Relaxed structures from a DFT study of the reaction O-GaMe2* → O-Ga(CH2)* + CH4 (hydrogen transfer between ligands; following O-H* + GaMe3 → O-GaMe2* + CH4; the grafted Ga is bonded to one O and one OH of the surface) on hydroxylated β-Ga2O3(010), with 5.8 terminal OH and 5.8 bridging OH per nm²

They can include metastable forms and reference structures, such as a clean host or a free molecule. Learned potentials proposed many of the starting structures, and made any amorphous part.

A slab (CGa49H33O88), relaxed in r2SCAN+rVV10 with the first 64 atoms held:
171
Lattice="11.595 0 0 -2.9132 11.8541 0 0 0 27.5" pbc="T T F"
H 0.086 2.013 6
H 5.876 2.017 6.003
H 3.481 5.823 6.08
H 9.279 5.826 6.08
H 0.776 6.104 6.14
H 6.575 6.106 6.142
H 3.143 9.469 6.338
H 8.938 9.467 6.337
O 2.661 6.245 6.366
O 8.458 6.245 6.366
O -0.102 5.953 6.536
O 5.697 5.956 6.538
O 2.764 10.25 6.752
O 8.56 10.249 6.75
O -0.211 1.915 6.909
O 5.583 1.913 6.912
H -0.789 7.461 7.334
H 5.008 7.463 7.335
H 4.661 0.448 7.402
H 10.461 0.448 7.402
H -1.98 11.414 7.382
H 3.818 11.414 7.382
H 4.384 3.201 7.571
H 10.173 3.206 7.567
Ga 0.117 4.928 8.009
Ga 5.914 4.929 8.009
Ga 2.827 6.977 7.999
Ga 8.624 6.977 8
O 1.466 0.061 8.066
O 7.262 0.062 8.067
O -1.32 7.886 8.054
O 4.476 7.888 8.054
O 1.3 11.826 8.138
O 7.098 11.827 8.137
O 1.547 3.789 8.156
O 7.344 3.789 8.156
O 4.306 3.982 8.152
O 10.102 3.982 8.155
O 1.374 8.075 8.206
O 7.172 8.075 8.206
Ga 1.709 9.922 8.244
Ga 7.506 9.922 8.244
Ga 1.116 1.959 8.26
Ga 6.912 1.959 8.261
Ga 2.921 4.041 9.534
Ga 8.717 4.042 9.535
Ga 4.236 1.048 9.644
Ga 10.034 1.049 9.644
O 2.686 2.036 9.598
O 8.483 2.036 9.598
O 0.06 5.902 9.586
O 5.857 5.903 9.587
O 2.857 5.961 9.554
O 8.654 5.961 9.554
Ga -0.03 7.827 9.558
Ga 5.768 7.827 9.558
O 0.17 9.834 9.603
O 5.967 9.835 9.604
Ga -1.381 10.825 9.586
Ga 4.416 10.825 9.586
O 2.834 9.941 9.747
O 8.632 9.941 9.747
O 0.026 1.931 9.768
O 5.823 1.93 9.769
O 9.959 3.955 11.049
Ga 8.692 7.039 11.024
O -1.279 7.894 11.035
O 7.337 3.844 11.127
O 1.536 3.854 11.133
O 4.145 3.992 11.055
Ga -0.04 4.846 11.078
Ga 5.764 4.85 11.079
Ga 2.92 6.997 11.085
O 4.521 7.877 11.077
O 1.343 8.01 11.145
O 7.126 8.025 11.134
O 4.274 0.044 11.187
O 10.064 0.046 11.184
Ga 1.322 1.87 11.214
Ga 7.115 1.869 11.22
Ga 1.561 9.994 11.219
Ga 7.332 9.984 11.214
O -1.401 11.815 11.155
O 4.383 11.817 11.156
Ga 8.778 4.038 12.546
O 8.65 5.952 12.502
Ga -0.086 7.817 12.543
Ga 2.965 4.06 12.562
O 0.028 5.891 12.603
O 5.857 5.901 12.583
O 2.815 5.98 12.616
O 5.87 9.824 12.647
Ga 4.333 1.061 12.73
Ga 10.13 1.053 12.727
O 0.145 1.929 12.736
O 5.949 1.912 12.738
O 2.756 2.057 12.651
O 8.558 2.058 12.662
Ga 5.644 7.826 12.673
O 0.11 9.806 12.658
O 8.488 9.96 12.747
Ga -1.482 10.795 12.698
Ga 4.31 10.83 12.721
O 2.711 9.933 12.768
Ga 8.602 7.062 13.949
O 4.249 3.981 14.01
O -1.38 7.915 13.971
O 1.595 3.901 14.144
O 7.363 3.886 14.129
O 10.046 3.961 14.065
Ga 0.031 4.854 14.114
Ga 5.812 4.916 14.108
O 7.056 7.985 14.111
Ga 1.388 1.898 14.216
Ga 2.875 6.963 14.188
O 4.482 7.781 14.185
O 1.275 7.947 14.208
Ga 7.179 9.958 14.23
O -1.437 11.822 14.244
O 4.248 0.033 14.261
O 10.056 0.059 14.273
Ga 7.184 1.893 14.254
Ga 1.445 9.96 14.252
O 4.342 11.846 14.272
O 8.721 5.971 15.384
Ga 3.146 3.998 15.516
Ga 8.783 4.081 15.462
Ga -0.295 7.847 15.471
O 2.723 2.154 15.626
O 0.039 5.947 15.65
O 0.008 9.683 15.644
O 5.813 9.73 15.583
O 0.046 2.047 15.714
O 5.804 1.962 15.66
O 8.581 2.222 15.666
O 2.782 5.846 15.69
O 5.868 5.791 15.714
O 8.525 9.859 15.719
Ga 4.176 1.051 15.809
Ga 10.011 1.083 15.817
O 2.7 9.952 15.802
Ga -1.448 10.801 15.782
Ga 4.388 10.814 15.824
Ga 5.673 7.825 15.951
H 5.744 2.732 16.254
H 5.337 5.273 16.37
H -0.448 5.59 16.403
H 3.325 6.455 16.366
H 7.972 10.218 16.444
H 0.607 1.785 16.465
H 2.163 10.417 16.493
O 4.422 3.948 16.926
O 4.044 7.565 16.943
H 3.451 8.322 16.851
Ga 8.489 6.611 17.082
O -1.376 7.577 17.097
O 4.341 0.018 17.285
O 10.241 0.086 17.314
O 9.021 4.687 17.34
O 4.576 11.627 17.422
O -1.426 11.705 17.353
C 6.957 7.644 17.553
H 6.683 0.22 17.703
H -1.414 8.363 17.652
H 0.556 11.746 17.691
H -2.328 11.756 17.709
H 6.443 11.771 17.689
H 4.075 4.007 17.819
H 7.245 8.604 17.988
H 8.852 4.111 18.091
H 6.337 7.121 18.286

A slab (CGa49H33O88), relaxed in r2SCAN+rVV10 with the first 64 atoms held:
171
Lattice="11.595 0 0 -2.9132 11.8541 0 0 0 27.5" pbc="T T F"
H 0.086 2.013 6
H 5.876 2.017 6.003
H 3.481 5.823 6.08
H 9.279 5.826 6.08
H 0.776 6.104 6.14
H 6.575 6.106 6.142
H 3.143 9.469 6.338
H 8.938 9.467 6.337
O 2.661 6.245 6.366
O 8.458 6.245 6.366
O -0.102 5.953 6.536
O 5.697 5.956 6.538
O 2.764 10.25 6.752
O 8.56 10.249 6.75
O -0.211 1.915 6.909
O 5.583 1.913 6.912
H -0.789 7.461 7.334
H 5.008 7.463 7.335
H 4.661 0.448 7.402
H 10.461 0.448 7.402
H -1.98 11.414 7.382
H 3.818 11.414 7.382
H 4.384 3.201 7.571
H 10.173 3.206 7.567
Ga 0.117 4.928 8.009
Ga 5.914 4.929 8.009
Ga 2.827 6.977 7.999
Ga 8.624 6.977 8
O 1.466 0.061 8.066
O 7.262 0.062 8.067
O -1.32 7.886 8.054
O 4.476 7.888 8.054
O 1.3 11.826 8.138
O 7.098 11.827 8.137
O 1.547 3.789 8.156
O 7.344 3.789 8.156
O 4.306 3.982 8.152
O 10.102 3.982 8.155
O 1.374 8.075 8.206
O 7.172 8.075 8.206
Ga 1.709 9.922 8.244
Ga 7.506 9.922 8.244
Ga 1.116 1.959 8.26
Ga 6.912 1.959 8.261
Ga 2.921 4.041 9.534
Ga 8.717 4.042 9.535
Ga 4.236 1.048 9.644
Ga 10.034 1.049 9.644
O 2.686 2.036 9.598
O 8.483 2.036 9.598
O 0.06 5.902 9.586
O 5.857 5.903 9.587
O 2.857 5.961 9.554
O 8.654 5.961 9.554
Ga -0.03 7.827 9.558
Ga 5.768 7.827 9.558
O 0.17 9.834 9.603
O 5.967 9.835 9.604
Ga -1.381 10.825 9.586
Ga 4.416 10.825 9.586
O 2.834 9.941 9.747
O 8.632 9.941 9.747
O 0.026 1.931 9.768
O 5.823 1.93 9.769
O 9.957 3.952 11.048
Ga 8.692 7.038 11.024
O -1.28 7.893 11.035
O 7.336 3.842 11.127
O 1.537 3.858 11.132
O 4.144 3.996 11.057
Ga -0.043 4.845 11.076
Ga 5.765 4.85 11.079
Ga 2.919 6.995 11.089
O 4.522 7.872 11.082
O 1.341 8.009 11.143
O 7.126 8.023 11.135
O 4.272 0.046 11.186
O 10.065 0.044 11.183
Ga 1.323 1.873 11.214
Ga 7.117 1.867 11.22
Ga 1.561 9.994 11.215
Ga 7.33 9.981 11.213
O -1.402 11.816 11.155
O 4.385 11.815 11.157
Ga 8.777 4.033 12.547
O 8.651 5.948 12.5
Ga -0.085 7.814 12.542
O 2.753 2.065 12.648
Ga 2.962 4.07 12.563
O 0.026 5.888 12.601
O 5.861 5.897 12.586
O 2.817 5.991 12.631
O 5.868 9.817 12.649
Ga 4.33 1.073 12.722
Ga 10.133 1.053 12.725
O 0.145 1.933 12.735
O 5.954 1.908 12.739
O 8.559 2.053 12.662
Ga 5.644 7.82 12.677
O 0.107 9.807 12.653
O 8.488 9.956 12.745
Ga -1.485 10.796 12.697
Ga 4.31 10.831 12.724
O 2.712 9.93 12.759
Ga 8.608 7.057 13.947
O 4.25 3.982 14.011
O -1.38 7.914 13.97
O 1.596 3.903 14.149
O 7.368 3.877 14.127
O 10.049 3.955 14.064
Ga 0.03 4.854 14.113
Ga 5.818 4.906 14.107
O 7.06 7.978 14.116
O 4.228 0.043 14.245
Ga 1.387 1.897 14.217
Ga 2.871 6.984 14.207
O 4.497 7.764 14.208
O 1.266 7.947 14.198
Ga 1.431 9.973 14.234
Ga 7.181 9.959 14.225
O -1.446 11.822 14.242
O 10.063 0.058 14.268
Ga 7.185 1.878 14.26
O 4.351 11.831 14.284
O 8.729 5.965 15.381
Ga 3.146 3.987 15.514
Ga 8.787 4.074 15.46
Ga -0.287 7.852 15.467
O 2.723 2.147 15.626
O 0.041 5.949 15.646
O -0.001 9.689 15.641
O 5.831 9.723 15.583
O 0.044 2.04 15.718
O 5.802 1.955 15.66
O 8.58 2.217 15.673
O 2.777 5.841 15.694
O 5.901 5.779 15.713
O 8.525 9.854 15.72
O 2.674 9.969 15.731
Ga 4.179 1.034 15.806
Ga 10.008 1.075 15.815
Ga -1.455 10.805 15.783
Ga 4.369 10.758 15.826
Ga 5.704 7.819 15.933
H 5.72 2.741 16.23
H 5.355 5.3 16.379
H -0.441 5.588 16.401
H 3.294 6.404 16.387
H 7.964 10.211 16.439
H 0.606 1.765 16.464
H 2.151 10.319 16.483
O 4.418 3.956 16.926
O 4.064 7.593 16.899
Ga 8.516 6.608 17.079
O -1.359 7.578 17.1
O 4.313 0.049 17.313
O 10.214 0.08 17.316
O 9.045 4.689 17.34
O 4.55 11.543 17.442
O -1.457 11.717 17.352
C 6.983 7.639 17.558
H -1.412 8.374 17.641
H 6.662 0.15 17.714
H -2.363 11.751 17.702
H 0.519 11.791 17.703
H 6.409 11.754 17.669
H 4.071 3.803 17.808
H 4.152 7.773 17.837
H 7.272 8.595 18.003
H 8.88 4.118 18.096
H 6.389 7.092 18.298

A slab (CGa49H33O88), relaxed in r2SCAN+rVV10 with the first 64 atoms held:
171
Lattice="11.595 0 0 -2.9132 11.8541 0 0 0 27.5" pbc="T T F"
H 0.086 2.013 6
H 5.876 2.017 6.003
H 3.481 5.823 6.08
H 9.279 5.826 6.08
H 0.776 6.104 6.14
H 6.575 6.106 6.142
H 3.143 9.469 6.338
H 8.938 9.467 6.337
O 2.661 6.245 6.366
O 8.458 6.245 6.366
O -0.102 5.953 6.536
O 5.697 5.956 6.538
O 2.764 10.25 6.752
O 8.56 10.249 6.75
O -0.211 1.915 6.909
O 5.583 1.913 6.912
H -0.789 7.461 7.334
H 5.008 7.463 7.335
H 4.661 0.448 7.402
H 10.461 0.448 7.402
H -1.98 11.414 7.382
H 3.818 11.414 7.382
H 4.384 3.201 7.571
H 10.173 3.206 7.567
Ga 0.117 4.928 8.009
Ga 5.914 4.929 8.009
Ga 2.827 6.977 7.999
Ga 8.624 6.977 8
O 1.466 0.061 8.066
O 7.262 0.062 8.067
O -1.32 7.886 8.054
O 4.476 7.888 8.054
O 1.3 11.826 8.138
O 7.098 11.827 8.137
O 1.547 3.789 8.156
O 7.344 3.789 8.156
O 4.306 3.982 8.152
O 10.102 3.982 8.155
O 1.374 8.075 8.206
O 7.172 8.075 8.206
Ga 1.709 9.922 8.244
Ga 7.506 9.922 8.244
Ga 1.116 1.959 8.26
Ga 6.912 1.959 8.261
Ga 2.921 4.041 9.534
Ga 8.717 4.042 9.535
Ga 4.236 1.048 9.644
Ga 10.034 1.049 9.644
O 2.686 2.036 9.598
O 8.483 2.036 9.598
O 0.06 5.902 9.586
O 5.857 5.903 9.587
O 2.857 5.961 9.554
O 8.654 5.961 9.554
Ga -0.03 7.827 9.558
Ga 5.768 7.827 9.558
O 0.17 9.834 9.603
O 5.967 9.835 9.604
Ga -1.381 10.825 9.586
Ga 4.416 10.825 9.586
O 2.834 9.941 9.747
O 8.632 9.941 9.747
O 0.026 1.931 9.768
O 5.823 1.93 9.769
Ga 8.697 7.042 11.02
O -1.277 7.897 11.036
O 7.336 3.848 11.124
O 1.54 3.855 11.137
O 4.147 3.997 11.057
O 9.959 3.961 11.051
Ga -0.037 4.848 11.082
Ga 5.765 4.858 11.09
Ga 2.919 7.002 11.075
O 4.525 7.874 11.081
O 1.34 8.007 11.141
O 7.128 8.022 11.138
O 4.386 11.821 11.149
O 4.271 0.046 11.191
O 10.065 0.047 11.184
Ga 1.325 1.87 11.215
Ga 7.112 1.874 11.215
Ga 1.555 9.994 11.217
Ga 7.331 9.985 11.214
O -1.404 11.814 11.155
Ga 8.776 4.049 12.547
O 8.649 5.961 12.499
Ga -0.085 7.819 12.548
O 2.762 2.051 12.648
Ga 2.973 4.058 12.569
O 0.028 5.891 12.609
O 5.856 5.894 12.609
O 2.82 5.984 12.605
O 5.874 9.818 12.646
Ga 4.331 1.045 12.745
Ga 10.136 1.064 12.722
O 0.153 1.933 12.74
O 5.937 1.921 12.734
O 8.56 2.065 12.652
Ga 5.658 7.819 12.671
O 0.111 9.809 12.659
O 2.708 9.928 12.746
O 8.488 9.957 12.747
Ga -1.48 10.791 12.697
Ga 4.307 10.816 12.701
Ga 8.596 7.067 13.946
O 4.238 3.974 14.026
O -1.391 7.921 13.971
O 7.366 3.893 14.111
O 10.04 3.97 14.074
Ga 0.031 4.854 14.123
Ga 5.801 4.9 14.142
Ga 2.871 6.994 14.149
O 7.051 7.994 14.131
O 7.291 0 14.228
Ga 1.414 1.891 14.216
Ga 7.191 1.901 14.216
O 1.593 3.898 14.157
O 4.498 7.777 14.195
O 1.258 7.946 14.194
Ga 7.19 9.976 14.23
O -1.419 11.816 14.24
O 4.287 0.024 14.294
O 10.082 0.073 14.268
Ga 1.455 9.956 14.269
O 8.677 5.973 15.38
Ga 3.125 3.991 15.542
Ga 8.763 4.084 15.462
Ga -0.316 7.856 15.477
O 2.779 2.134 15.59
O 2.728 5.869 15.624
O 5.849 9.772 15.605
O 0.082 2.035 15.728
O 5.894 1.995 15.712
O 8.591 2.222 15.657
O 5.808 5.775 15.749
O 0.012 5.959 15.655
O 0.014 9.682 15.66
O 2.801 9.871 15.652
O 8.541 9.87 15.723
Ga 4.25 1.058 15.837
Ga 10.035 1.102 15.806
Ga -1.43 10.815 15.791
Ga 4.389 10.832 15.779
Ga 5.664 7.845 15.905
H 2.989 9.031 16.149
H 3.182 6.38 16.344
H 6.446 1.642 16.443
H 5.254 5.27 16.402
H -0.462 5.598 16.415
H 7.974 10.209 16.444
H 0.641 1.743 16.472
O 3.939 7.831 16.834
O 4.085 4.236 17.109
Ga 8.447 6.614 17.075
O -1.423 7.58 17.095
O 7.237 0.011 17.276
O 10.181 0.109 17.318
O 8.982 4.698 17.343
O -1.446 11.755 17.341
O 4.374 0.372 17.491
H 4.368 3.422 17.535
C 6.895 7.63 17.548
H -1.456 8.365 17.654
H -2.342 11.764 17.712
H 3.451 11.753 17.69
H 6.385 11.828 17.697
H 3.492 0.145 17.816
H 4.051 7.892 17.787
H 7.166 8.58 18.016
H 8.799 4.123 18.092
H 6.3 7.056 18.266

A slab (CGa49H33O88), relaxed in r2SCAN+rVV10 with the first 64 atoms held:
171
Lattice="11.595 0 0 -2.9132 11.8541 0 0 0 27.5" pbc="T T F"
H 0.086 2.013 6
H 5.876 2.017 6.003
H 3.481 5.823 6.08
H 9.279 5.826 6.08
H 0.776 6.104 6.14
H 6.575 6.106 6.142
H 3.143 9.469 6.338
H 8.938 9.467 6.337
O 2.661 6.245 6.366
O 8.458 6.245 6.366
O -0.102 5.953 6.536
O 5.697 5.956 6.538
O 2.764 10.25 6.752
O 8.56 10.249 6.75
O -0.211 1.915 6.909
O 5.583 1.913 6.912
H -0.789 7.461 7.334
H 5.008 7.463 7.335
H 4.661 0.448 7.402
H 10.461 0.448 7.402
H -1.98 11.414 7.382
H 3.818 11.414 7.382
H 4.384 3.201 7.571
H 10.173 3.206 7.567
Ga 0.117 4.928 8.009
Ga 5.914 4.929 8.009
Ga 2.827 6.977 7.999
Ga 8.624 6.977 8
O 1.466 0.061 8.066
O 7.262 0.062 8.067
O -1.32 7.886 8.054
O 4.476 7.888 8.054
O 1.3 11.826 8.138
O 7.098 11.827 8.137
O 1.547 3.789 8.156
O 7.344 3.789 8.156
O 4.306 3.982 8.152
O 10.102 3.982 8.155
O 1.374 8.075 8.206
O 7.172 8.075 8.206
Ga 1.709 9.922 8.244
Ga 7.506 9.922 8.244
Ga 1.116 1.959 8.26
Ga 6.912 1.959 8.261
Ga 2.921 4.041 9.534
Ga 8.717 4.042 9.535
Ga 4.236 1.048 9.644
Ga 10.034 1.049 9.644
O 2.686 2.036 9.598
O 8.483 2.036 9.598
O 0.06 5.902 9.586
O 5.857 5.903 9.587
O 2.857 5.961 9.554
O 8.654 5.961 9.554
Ga -0.03 7.827 9.558
Ga 5.768 7.827 9.558
O 0.17 9.834 9.603
O 5.967 9.835 9.604
Ga -1.381 10.825 9.586
Ga 4.416 10.825 9.586
O 2.834 9.941 9.747
O 8.632 9.941 9.747
O 0.026 1.931 9.768
O 5.823 1.93 9.769
O 9.956 3.956 11.05
Ga 8.698 7.041 11.024
O -1.276 7.898 11.039
O 7.335 3.847 11.13
O 1.536 3.851 11.125
O 4.144 3.989 11.056
Ga -0.04 4.845 11.079
Ga 5.76 4.849 11.078
Ga 2.917 6.997 11.084
O 4.519 7.879 11.078
O 1.345 8.013 11.141
O 7.127 8.024 11.141
O 4.277 0.044 11.187
O 10.06 0.042 11.183
Ga 1.325 1.867 11.213
Ga 7.112 1.875 11.221
Ga 1.563 9.993 11.221
Ga 7.334 9.983 11.211
O -1.402 11.812 11.154
O 4.388 11.821 11.155
O 8.639 5.957 12.504
Ga -0.07 7.814 12.55
O 2.761 2.049 12.649
Ga 8.782 4.043 12.553
Ga 2.951 4.055 12.561
O 0.023 5.893 12.594
O 5.857 5.903 12.583
O 2.824 5.977 12.61
Ga 4.336 1.052 12.734
Ga 10.127 1.062 12.72
O 0.147 1.917 12.728
O 5.947 1.918 12.742
O 8.555 2.065 12.663
Ga 5.638 7.823 12.665
O 0.114 9.807 12.655
O 5.872 9.816 12.653
O 8.493 9.954 12.747
Ga -1.475 10.796 12.699
Ga 4.316 10.836 12.718
O 2.72 9.943 12.767
O 4.232 3.998 14.016
Ga 8.616 7.055 13.957
O -1.368 7.906 13.978
O 1.57 3.886 14.112
O 7.364 3.895 14.143
O 10.04 3.971 14.07
Ga 0.015 4.878 14.13
Ga 5.807 4.906 14.1
O 7.059 7.979 14.136
Ga 1.388 1.902 14.213
Ga 2.876 6.919 14.205
O 4.491 7.755 14.21
O 1.309 7.965 14.185
Ga 7.194 9.982 14.222
O -1.426 11.82 14.246
O 4.258 0.024 14.269
O 7.257 0.004 14.267
O 10.057 0.069 14.265
Ga 7.188 1.906 14.255
Ga 1.451 9.944 14.254
O 8.769 5.976 15.392
Ga 3.123 4.031 15.519
Ga 8.79 4.086 15.486
Ga -0.303 7.805 15.492
O 2.725 2.173 15.627
O 0.02 9.652 15.644
O 5.814 9.744 15.562
O 0.053 2.04 15.708
O 5.806 1.97 15.664
O 8.59 2.219 15.663
O 2.661 5.845 15.718
O 5.832 5.802 15.698
O 0.157 5.953 15.663
O 8.526 9.876 15.716
Ga 4.172 1.064 15.804
Ga 10.021 1.087 15.815
H 1.174 5.907 15.844
Ga 5.775 7.828 15.841
O 2.725 9.945 15.828
Ga -1.424 10.785 15.776
Ga 4.405 10.845 15.819
H 5.733 2.75 16.243
H 5.323 5.271 16.366
H 7.984 10.269 16.434
H 0.613 1.809 16.467
H 2.181 10.437 16.501
H 3.488 6.916 16.656
H 3.413 8.481 16.693
O 4.429 3.973 16.915
O 3.988 7.732 16.961
Ga 8.503 6.605 17.092
O -1.398 7.598 17.111
O 4.356 0.012 17.269
O 10.258 0.066 17.296
O 8.814 4.666 17.365
O 4.591 11.633 17.427
O -1.39 11.668 17.359
C 6.942 7.641 17.508
H -1.486 8.424 17.6
H 6.704 0.241 17.7
H -2.291 11.746 17.71
H 0.575 11.724 17.678
H 6.465 11.762 17.686
H 4.083 4.001 17.81
H 7.202 8.607 17.948
H 8.587 4.096 18.104
H 6.309 7.112 18.226
